Relaxed surfaces of Na2Ta3S6 (R32)

Miller indices refer to the conventional cell with roughly a = 5.8 Å, c = 43.2 Å. A slab's termination, or an adsorbate's site, needn't be the most stable one. Unless it was free, the lattice is the bulk crystal's, which may come from another functional.

A (0001) slab (4 Na, 12 S and 6 Ta atoms), relaxed in r2SCAN with the first 8 atoms held:
22
Lattice="5.8351 0 0 -2.9175 5.0533 0 0 0 29.311" pbc="T T F"
S -0.971 1.689 12.606
S 1.94 3.368 12.606
S -0.969 5.05 12.606
Na 0 0 14.675
Na 2.918 1.684 14.675
S -0.971 1.689 16.726
S 1.94 3.368 16.726
S -0.97 5.05 16.726
Na 0 0 7.749
S -0.983 1.707 9.513
S 1.931 3.348 9.513
S -0.948 5.051 9.513
Ta 0 0 11.061
Ta 2.918 1.684 11.057
Ta 0 3.369 11.065
Ta 3.886 0.005 18.269
Ta 0.979 1.685 18.269
Ta 3.888 3.362 18.269
S -0.94 1.685 19.813
S 1.928 3.397 19.813
S -0.988 5.025 19.813
Na 2.918 1.684 21.513

A (0001) slab (4 Na, 12 S and 6 Ta atoms), relaxed in r2SCAN with the first 8 atoms held:
22
Lattice="5.8351 0 0 -2.9175 5.0533 0 0 0 27.26" pbc="T T F"
Na 0 0 12.585
Na 0 3.369 12.585
S 1.948 0.004 14.654
S 4.858 1.686 14.654
S 1.946 3.364 14.654
Ta 0 0 16.198
Ta 2.918 1.684 16.191
Ta 0 3.369 16.204
S 1.945 0 7.457
S -0.973 1.684 7.457
S 1.945 3.369 7.457
Ta 3.891 0 8.968
Ta 0.972 1.684 8.968
Ta -1.945 3.37 8.968
S 1.947 0.004 10.532
S 4.858 1.685 10.532
S 1.947 3.365 10.532
S -0.968 1.696 17.743
S 1.933 3.368 17.743
S -0.965 5.043 17.743
Na 0 0 19.621
Na 2.918 1.684 19.622
